Relaxed structures from a DFT study of these cases:
- (tert-butylimido)tris(dimethylamido)tantalum adsorbed on a full inhibitor layer of butanethiol (bound by BuSH → C4H9* + S* + ½ H2; 2.7 per nm²) on bare W(110)
- the reaction Ta(NtBu)(NMe2)3 → Ta(NtBu)(NMe2)2* + NMe2* (Ta(NtBu)(NMe2)3 = (tert-butylimido)tris(dimethylamido)tantalum) at a full inhibitor layer of butanethiol (bound by BuSH → C4H9* + S* + ½ H2; 2.7 per nm²) on bare W(110)
- the reaction Ta(NtBu)(NMe2)3 → C10H26N4Ta* + H* (by C-H scission; Ta(NtBu)(NMe2)3 = (tert-butylimido)tris(dimethylamido)tantalum) at a full inhibitor layer of butanethiol (bound by BuSH → C4H9* + S* + ½ H2; 2.7 per nm²) on bare W(110)
- the reaction [S]* + Ta(NtBu)(NMe2)3 → NMe2* + [S]Ta(NtBu)(NMe2)2* (Ta(NtBu)(NMe2)3 = (tert-butylimido)tris(dimethylamido)tantalum) at a full inhibitor layer of butanethiol (bound by BuSH → C4H9* + S* + ½ H2; 2.7 per nm²) on bare W(110)
- (tert-butylimido)tris(dimethylamido)tantalum adsorbed on a full inhibitor layer of butanethiol (bound by BuSH → C4H9* + S* + ½ H2; 2.7 per nm²), less one molecule per cell, on bare W(110)
- the reaction Ta(NtBu)(NMe2)3 → Ta(NtBu)(NMe2)2* + NMe2* (Ta(NtBu)(NMe2)3 = (tert-butylimido)tris(dimethylamido)tantalum) at a full inhibitor layer of butanethiol (bound by BuSH → C4H9* + S* + ½ H2; 2.7 per nm²), less one molecule per cell, on bare W(110)
- the reaction [S]* + Ta(NtBu)(NMe2)3 → NMe2* + [S]Ta(NtBu)(NMe2)2 (Ta(NtBu)(NMe2)3 = (tert-butylimido)tris(dimethylamido)tantalum) at a full inhibitor layer of butanethiol (bound by BuSH → C4H9* + S* + ½ H2; 2.7 per nm²), less one molecule per cell, on bare W(110)
- the reaction Ta(NtBu)(NMe2)3 → C10H26N4Ta* + H* (by C-H scission; Ta(NtBu)(NMe2)3 = (tert-butylimido)tris(dimethylamido)tantalum) at a full inhibitor layer of butanethiol (bound by BuSH → C4H9* + S* + ½ H2; 2.7 per nm²), less one molecule per cell, on bare W(110)

They can include metastable forms and reference structures, such as a clean host or a free molecule. Learned potentials proposed many of the starting structures, and made any amorphous part.

A slab (C22H54N4S3TaW84), relaxed in r2SCAN+rVV10 with the first 42 atoms held:
168
Lattice="12.9382 0 0 -5.9863 11.47 0 0 0 27.5" pbc="T T F"
W 3.862 0.273 6
W 11.586 0.819 6
W 6.373 1.365 6
W 1.159 1.912 6
W 8.883 2.458 6
W 3.669 3.004 6
W -1.545 3.55 6
W 6.179 4.096 6
W 0.965 4.643 6
W 8.69 5.189 6
W 3.476 5.735 6
W -1.738 6.281 6
W 5.986 6.827 6
W 0.772 7.374 6
W 8.497 7.92 6
W 3.283 8.466 6
W -1.931 9.012 6
W 5.793 9.558 6
W 0.579 10.104 6
W -4.635 10.651 6
W 3.09 11.197 6
W 0 0 8.235
W 7.724 0.546 8.235
W 2.51 1.092 8.235
W 10.235 1.639 8.235
W 5.021 2.185 8.235
W -0.193 2.731 8.235
W 7.531 3.277 8.235
W 2.317 3.823 8.235
W 10.042 4.37 8.235
W 4.828 4.916 8.235
W -0.386 5.462 8.235
W 7.338 6.008 8.235
W 2.124 6.554 8.235
W -3.09 7.101 8.235
W 4.635 7.647 8.235
W -0.579 8.193 8.235
W 7.145 8.739 8.235
W 1.931 9.285 8.235
W -3.283 9.832 8.235
W 4.441 10.378 8.235
W -0.772 10.924 8.235
W -1.543 3.548 10.409
W 5.944 6.807 10.434
W 5.809 9.561 10.449
W 3.886 0.259 10.456
W 11.604 0.819 10.472
W 6.388 1.386 10.497
W 1.177 1.903 10.467
W 8.888 2.448 10.496
W 3.691 3.027 10.505
W 6.196 4.095 10.475
W 0.973 4.635 10.468
W 8.676 5.188 10.474
W 3.46 5.737 10.487
W -1.754 6.275 10.501
W 0.763 7.374 10.485
W 8.487 7.915 10.472
W 3.271 8.471 10.463
W -1.951 8.993 10.491
W 0.578 10.125 10.453
W -4.614 10.657 10.502
W 3.092 11.206 10.473
W 2.65 1.086 12.636
W -0.244 2.78 12.596
W 10.064 4.261 12.605
W 7.232 6.025 12.611
W 4.604 7.708 12.624
W -0.585 8.258 12.646
W 7.109 8.682 12.59
W 1.899 9.261 12.618
W 4.48 10.428 12.599
W -0.745 10.932 12.603
W 0.081 0.014 12.719
W 7.786 0.555 12.748
W 10.274 1.618 12.685
W 5.103 2.166 12.675
W 2.31 3.817 12.651
W -0.43 5.456 12.662
W 2.089 6.583 12.677
W -3.148 7.033 12.733
W -3.308 9.796 12.736
W 7.523 3.272 12.764
W 4.795 4.914 12.85
S 1.056 1.759 14.33
S 8.625 5.122 14.323
C -5.016 9.854 14.342
C 9.633 0.232 14.377
S -1.367 6.87 14.42
C 2.861 7.938 14.353
H 3.954 8.038 14.646
H 2.456 8.971 14.608
H 7.22 9.013 14.642
H 4.071 10.644 14.551
H 7.32 10.759 14.643
H 8.565 0.077 14.702
H 2.351 4.374 14.706
H 1.549 6.186 14.692
N 4.41 4.868 14.807
H -2.81 9.695 14.796
H 10.911 1.938 14.975
H 3.448 3.029 15.157
C 3.291 4.097 15.267
C 2.21 6.915 15.27
C -3.826 9.804 15.303
H -0.747 11.027 15.345
C 10.317 1.115 15.436
H 0.486 9.804 15.436
H 5.825 6.255 15.485
H 3.731 0.849 15.71
Ta 6.545 2.01 15.728
H 2.999 6.303 15.684
H 8.907 7.717 15.744
H 5.976 11.266 15.653
C 5.27 5.387 15.849
H -3.748 10.765 15.82
H 9.538 1.626 16.003
H 0.47 7.957 15.977
C 0.045 10.633 15.995
H 6.006 4.648 16.178
N 7.021 0.177 16.3
C 11.256 0.296 16.32
H 3.016 4.312 16.309
C -3.946 8.654 16.303
H 9.992 4.52 16.358
C 1.317 7.416 16.395
H 0.27 5.535 16.642
C 3.773 1.28 16.712
N 7.662 3.012 16.692
H 4.681 5.681 16.732
N 4.896 2.195 16.846
H -1.848 8.404 16.755
H 8.048 8.785 16.847
H 2.573 10.319 16.834
H 4.697 10.961 16.793
H 2.823 1.812 16.866
H -0.403 1.936 16.943
H -0.419 10.246 16.911
H 7.852 5.746 16.962
H 1.888 8.124 17.007
H 10.404 3.018 17.184
C 9.891 3.967 17.29
C 0.808 6.265 17.254
C -2.788 8.576 17.282
C 1.992 11.151 17.258
C 12.03 1.07 17.377
H 3.822 0.474 17.456
H 8.666 0.467 17.556
C 8.418 3.772 17.68
H -0.145 0.433 17.83
H 1.631 5.747 17.755
C 7.822 5.174 17.889
H -2.695 9.499 17.863
H 0.12 6.623 18.022
H -2.928 7.75 17.982
C 4.778 2.886 18.114
H 10.394 4.531 18.08
H 11.381 1.425 18.181
H 3.815 3.414 18.181
H 5.578 3.605 18.242
H 1.484 10.765 18.154
H 6.794 5.142 18.25
H 8.421 5.702 18.636
H 8.891 2.051 18.924
H 4.808 2.175 18.954
C 8.374 3.008 19.013
H 7.348 2.814 19.323
H 8.872 3.589 19.794

A slab (C14H33NS2W84), relaxed in r2SCAN+rVV10 with the first 42 atoms held:
134
Lattice="12.9382 0 0 -5.9863 11.47 0 0 0 27.5" pbc="T T F"
W 3.862 0.273 6
W 11.586 0.819 6
W 6.373 1.365 6
W 1.159 1.912 6
W 8.883 2.458 6
W 3.669 3.004 6
W -1.545 3.55 6
W 6.179 4.096 6
W 0.965 4.643 6
W 8.69 5.189 6
W 3.476 5.735 6
W -1.738 6.281 6
W 5.986 6.827 6
W 0.772 7.374 6
W 8.497 7.92 6
W 3.283 8.466 6
W -1.931 9.012 6
W 5.793 9.558 6
W 0.579 10.104 6
W -4.635 10.651 6
W 3.09 11.197 6
W 0 0 8.235
W 7.724 0.546 8.235
W 2.51 1.092 8.235
W 10.235 1.639 8.235
W 5.021 2.185 8.235
W -0.193 2.731 8.235
W 7.531 3.277 8.235
W 2.317 3.823 8.235
W 10.042 4.37 8.235
W 4.828 4.916 8.235
W -0.386 5.462 8.235
W 7.338 6.008 8.235
W 2.124 6.554 8.235
W -3.09 7.101 8.235
W 4.635 7.647 8.235
W -0.579 8.193 8.235
W 7.145 8.739 8.235
W 1.931 9.285 8.235
W -3.283 9.832 8.235
W 4.441 10.378 8.235
W -0.772 10.924 8.235
W -1.566 3.563 10.446
W 3.884 0.263 10.457
W 11.584 0.827 10.482
W 6.375 1.359 10.465
W 1.154 1.905 10.462
W 8.884 2.451 10.475
W 3.679 3.006 10.491
W 6.168 4.089 10.483
W 0.987 4.644 10.455
W 8.69 5.205 10.464
W 3.478 5.743 10.484
W -1.742 6.29 10.473
W 5.98 6.816 10.461
W 0.772 7.377 10.492
W 8.491 7.951 10.457
W 3.284 8.458 10.48
W -1.932 9.002 10.487
W 5.801 9.57 10.483
W 0.579 10.105 10.464
W -4.634 10.67 10.499
W 3.098 11.192 10.482
W 7.757 0.499 12.647
W 2.624 1.109 12.62
W -0.22 2.757 12.59
W 7.562 3.306 12.588
W 2.306 3.83 12.607
W 10.017 4.369 12.643
W -0.372 5.465 12.625
W 7.331 6.023 12.592
W 7.116 8.698 12.616
W 1.914 9.214 12.647
W 4.464 10.444 12.642
W -0.745 10.942 12.6
W 0.058 0.03 12.748
W 10.242 1.667 12.721
W 5.021 2.184 12.734
W 4.874 4.877 12.729
W 2.126 6.522 12.736
W -3.142 7.127 12.651
W 4.624 7.657 12.673
W -0.587 8.223 12.659
W -3.296 9.828 12.753
C 9.428 0.386 14.408
S 1.125 1.856 14.358
S -1.957 5.929 14.387
C 2.915 7.834 14.406
C -5.023 9.923 14.376
N 5.143 3.523 14.484
H 10.581 2.304 14.637
H 7.329 3.647 14.643
H 1.813 5.89 14.65
H 8.338 0.244 14.684
H 4.005 7.972 14.687
H 2.451 8.827 14.693
H 7.304 9.039 14.72
H -2.756 10.033 14.663
H 7.252 10.79 14.686
H 3.916 10.872 14.707
H 3.104 3.595 15.086
C 6.397 3.54 15.247
C -3.764 9.992 15.236
C 10.013 1.506 15.257
C 2.313 6.734 15.266
C 4.092 3.418 15.513
H 9.201 2.102 15.681
H 0.446 7.681 15.678
H -3.771 7.901 15.69
H -3.727 10.963 15.74
H 6.499 2.625 15.843
H 3.116 6.183 15.763
H 11.807 0.508 15.854
H 6.442 4.418 15.907
H 4.084 2.424 15.978
H -1.464 8.751 16.149
C 1.234 7.17 16.243
C -3.616 8.843 16.225
C 11.007 1.086 16.328
H 4.265 4.168 16.296
H 0.241 5.251 16.306
H -0.854 2.961 16.354
H 1.658 7.906 16.935
C -2.255 8.845 16.899
H 10.498 0.415 17.029
C 0.659 5.983 17.001
H -4.417 8.927 16.969
C 11.587 2.29 17.057
H -2.082 9.773 17.45
H 10.803 2.858 17.564
H 1.431 5.484 17.594
H -2.156 8.011 17.595
H -0.141 6.29 17.677
H -0.616 1.986 17.805

A molecule (C8H21N3STa, net moment 1 μB), relaxed in r2SCAN+rVV10:
34
C8H21N3STa
S -0.333 1.817 -2.497
Ta -0.409 0.12 -1.014
C 0.683 1.669 2.37
C 1.62 1.151 1.27
C 2.395 2.329 0.652
C 2.605 0.127 1.849
N 0.858 0.548 0.231
H 0.002 2.417 1.962
H 1.256 2.124 3.181
H 0.092 0.848 2.78
H 2.992 2.821 1.423
H 1.7 3.047 0.218
H 3.057 1.971 -0.137
H 3.266 -0.244 1.065
H 3.212 0.579 2.635
H 2.063 -0.72 2.275
C -0.699 -1.998 -2.983
N 0.027 -1.642 -1.773
C 1.091 -2.574 -1.466
H -1.484 -1.265 -3.196
H -1.178 -2.98 -2.877
H -0.035 -2.029 -3.856
H 1.613 -2.26 -0.564
H 0.691 -3.584 -1.307
H 1.816 -2.632 -2.288
C -2.81 1.215 0.433
N -2.221 0.03 -0.162
C -3.066 -1.137 -0.028
H -2.159 2.078 0.291
H -3.779 1.442 -0.03
H -2.972 1.073 1.509
H -2.596 -2.007 -0.486
H -3.257 -1.364 1.029
H -4.04 -0.972 -0.508
